Relaxed structures: Pbcn BiVO4(010) on Fd-3m Ca2Ta2O7(100)

2 cells of BiVO4(010) on 1 of Ca2Ta2O7(100), with [101] along [011]; the film is strained by +3.8% and −1.0% in the plane and −1.3% along its normal. The learned potential PET-MAD placed the film on the substrate, for up to three pairs of terminations. DFT then relaxed up to 6 Å on each side of the interface, with the rest of the substrate held and the rest of the film rigid, and the same atoms of each slab alone.

The interface (16 Bi, 14 Ca, 113 O, 14 Ta and 16 V atoms), relaxed in r2SCAN+rVV10:
173
Lattice="7.3624 0 0 0 7.3624 0 0 0 57.6" pbc="T T F"
O 6.198 1.762 7.08
Ca 4.042 1.666 8.401
Ta 7.317 1.799 8.492
O 1.456 0.627 9.026
O 0.443 3.461 8.965
O 3.702 3.273 9.633
O 6.111 5.891 9.579
O 5.98 1.492 9.751
O 3.764 0.005 10.123
Ca 5.628 3.789 10.665
Ca 1.924 3.752 10.82
Ta 5.646 7.126 10.765
Ta 1.981 0.118 10.854
O 0.133 7.338 11.501
O 2.337 5.907 11.909
O 2.256 1.55 11.98
O 0.037 3.694 12.106
O 5.15 1.343 12.205
O 5.164 5.869 12.152
O 3.668 3.697 12.722
Ca 7.352 1.842 13.364
Ta 3.79 1.857 13.364
Ta 3.693 5.524 13.416
Ca 7.355 5.497 13.416
O 3.681 0 14.095
O 0 0 14.69
O 2.261 2.261 14.69
O 5.101 2.261 14.69
O 2.261 5.101 14.69
O 5.101 5.101 14.69
O 0 3.681 15.285
Ca 1.841 0 15.992
Ca 5.522 0 15.992
Ta 1.841 3.681 15.992
Ta 5.522 3.681 15.992
O 3.681 3.681 16.698
O 3.681 0 17.293
O 1.42 2.261 17.293
O 5.943 2.261 17.293
O 1.42 5.101 17.293
O 5.943 5.101 17.293
O 0 0 17.888
Ta 0 1.841 18.595
Ca 3.681 1.841 18.595
Ta 0 5.522 18.595
Ca 3.681 5.522 18.595
O 0 3.681 19.301
O 1.42 1.42 19.896
O 5.943 1.42 19.896
O 3.681 3.681 19.896
O 1.42 5.943 19.896
O 5.943 5.943 19.896
O 3.681 0 20.491
Ca 1.855 3.739 21.215
Ca 5.521 3.748 21.216
Ta 1.838 7.316 21.186
Ta 5.52 7.329 21.198
O 7.359 0.003 21.856
O 2.247 5.937 22.442
O 2.139 1.501 22.505
O 0.001 3.793 22.527
O 5.142 5.949 22.531
O 5.227 1.416 22.605
O 3.755 3.64 22.912
Ca 0 1.811 23.552
Ta 3.634 1.779 23.631
Ta 3.703 5.437 23.836
Ca 0.166 5.701 23.836
O 3.635 7.328 24.335
O 0.548 0.251 24.876
O 2.097 4.827 24.856
O 4.61 4.828 25.339
O 3.412 2.387 25.357
Ca 2.028 0.536 26.418
Ta 2.962 4.153 26.487
O 1.65 2.999 27.179
O 2.717 5.785 27.344
O 4.314 3.649 27.962
O 0.597 0.415 28.299
O 3.674 1.029 28.272
O 7.338 5.1 28.328
Bi 0.444 2.78 29.07
V 3.99 2.439 29.15
Bi 3.964 6.284 29.256
V 0.351 6.405 29.27
O 5.433 2.284 30.048
O 2.497 2.978 29.981
O 1.907 6.031 30.132
O 6.253 6.672 30.226
O 3.717 0.471 30.947
O 0.677 1.163 30.992
O 0.067 4.167 30.998
O 4.332 4.782 31.008
V 2.187 0.788 31.798
V 5.895 4.529 31.808
Bi 5.921 0.801 31.932
Bi 2.191 4.478 31.975
O 2.458 2.107 32.818
O 5.674 3.232 32.851
O 6.115 5.833 32.862
O 1.952 6.851 32.852
O 4.609 0.649 34.135
O 7.168 0.985 34.135
O 0.928 4.33 34.135
O 3.487 4.666 34.135
Bi 2.201 0.82 35.034
Bi 5.882 4.502 35.034
V 5.887 0.82 35.217
V 2.206 4.502 35.217
O 5.632 2.381 36.042
O 1.951 6.062 36.042
O 2.455 2.943 36.054
O 6.136 6.624 36.054
O 3.789 0.541 36.812
O 0.616 1.103 36.806
O 0.108 4.222 36.812
O 4.297 4.784 36.806
V 0.367 2.661 37.639
V 4.048 6.343 37.639
Bi 4.039 2.659 37.821
Bi 0.358 6.341 37.821
O 6.452 2.491 38.721
O 1.649 2.828 38.721
O 2.771 6.172 38.721
O 5.33 6.509 38.721
O 0.627 0.252 40.013
O 3.785 1.397 40.015
O 4.309 3.933 40.013
O 0.104 5.079 40.015
Bi 0.367 2.655 40.915
Bi 4.049 6.337 40.915
V 4.048 2.665 41.087
V 0.367 6.346 41.087
O 5.585 2.34 41.921
O 2.51 2.976 41.926
O 1.904 6.021 41.921
O 6.191 6.657 41.926
O 3.743 0.497 42.705
O 0.673 1.131 42.694
O 0.061 4.178 42.705
O 4.354 4.813 42.694
V 2.207 0.819 43.539
V 5.888 4.501 43.539
Bi 5.886 0.819 43.706
Bi 2.205 4.5 43.706
O 2.461 2.09 44.61
O 5.628 3.233 44.613
O 6.142 5.771 44.61
O 1.947 6.914 44.613
O 4.614 0.55 45.933
O 7.172 1.11 45.907
O 0.933 4.231 45.933
O 3.491 4.791 45.907
Bi 2.209 0.804 46.837
Bi 5.89 4.485 46.837
V 5.902 0.838 46.962
V 2.221 4.519 46.962
O 5.542 2.379 47.771
O 2.569 2.94 47.763
O 1.861 6.06 47.771
O 6.25 6.622 47.763
O 3.72 0.556 48.644
O 0.635 1.11 48.585
O 0.038 4.237 48.644
O 4.317 4.791 48.585
V 0.389 2.662 49.507
Bi 3.961 2.684 49.487
V 4.07 6.343 49.507
Bi 0.28 6.365 49.487
O 1.784 2.881 50.413
O 5.465 6.562 50.413
O 6.505 2.397 50.518
O 2.824 6.078 50.518

The strained slab of Pbcn BiVO4(010) alone (16 Bi, 64 O and 16 V atoms), relaxed in r2SCAN+rVV10:
96
Lattice="7.3624 0 0 0 7.3624 0 0 0 35.84" pbc="T T F"
O 3.765 1.408 6.796
O 0.086 5.082 6.799
O 0.565 0.365 6.885
O 4.248 4.052 6.886
Bi 0.389 2.57 7.811
V 4.05 2.662 7.795
Bi 4.071 6.25 7.811
V 0.37 6.34 7.795
O 5.642 2.312 8.635
O 1.962 5.993 8.636
O 2.507 2.906 8.736
O 6.189 6.584 8.737
O 3.785 0.458 9.513
O 0.654 1.167 9.521
O 0.103 4.138 9.513
O 4.335 4.849 9.522
V 2.24 0.839 10.318
V 5.921 4.521 10.318
Bi 5.893 0.801 10.456
Bi 2.211 4.482 10.457
O 5.65 3.232 11.349
O 1.969 6.913 11.35
O 2.488 2.11 11.384
O 6.17 5.79 11.384
O 4.62 0.649 12.677
O 7.18 0.985 12.678
O 0.939 4.33 12.677
O 3.498 4.666 12.678
Bi 2.212 0.821 13.576
Bi 5.894 4.502 13.576
V 5.899 0.821 13.76
V 2.217 4.502 13.76
O 5.643 2.381 14.585
O 2.466 2.943 14.596
O 1.962 6.062 14.585
O 6.148 6.624 14.596
O 0.627 1.103 15.349
O 4.308 4.784 15.349
O 3.8 0.541 15.355
O 0.119 4.222 15.355
V 0.379 2.662 16.181
V 4.06 6.343 16.181
Bi 4.05 2.659 16.363
Bi 0.369 6.341 16.363
O 6.463 2.491 17.264
O 1.66 2.828 17.263
O 2.782 6.172 17.264
O 5.341 6.509 17.263
O 0.639 0.252 18.556
O 3.796 1.398 18.558
O 4.32 3.933 18.556
O 0.115 5.079 18.558
Bi 0.379 2.655 19.458
Bi 4.06 6.337 19.458
V 4.059 2.665 19.629
V 0.378 6.346 19.629
O 5.596 2.34 20.464
O 2.522 2.976 20.468
O 1.915 6.021 20.464
O 6.203 6.657 20.468
O 3.754 0.497 21.248
O 0.684 1.132 21.236
O 0.073 4.178 21.248
O 4.365 4.813 21.236
V 2.218 0.82 22.082
V 5.899 4.501 22.082
Bi 5.897 0.819 22.248
Bi 2.216 4.5 22.248
O 2.472 2.09 23.153
O 5.64 3.233 23.156
O 6.154 5.772 23.153
O 1.958 6.914 23.156
O 7.183 1.11 24.45
O 3.502 4.791 24.45
O 4.625 0.55 24.476
O 0.944 4.231 24.476
Bi 2.22 0.804 25.38
Bi 5.901 4.485 25.38
V 5.914 0.838 25.505
V 2.232 4.519 25.505
O 5.554 2.379 26.314
O 2.58 2.941 26.306
O 1.873 6.061 26.314
O 6.261 6.622 26.306
O 0.647 1.11 27.128
O 4.328 4.792 27.128
O 3.731 0.556 27.186
O 0.05 4.237 27.186
V 0.4 2.663 28.049
Bi 3.972 2.684 28.03
V 4.081 6.344 28.049
Bi 0.291 6.365 28.03
O 1.795 2.881 28.956
O 5.476 6.562 28.956
O 6.517 2.397 29.061
O 2.836 6.078 29.061
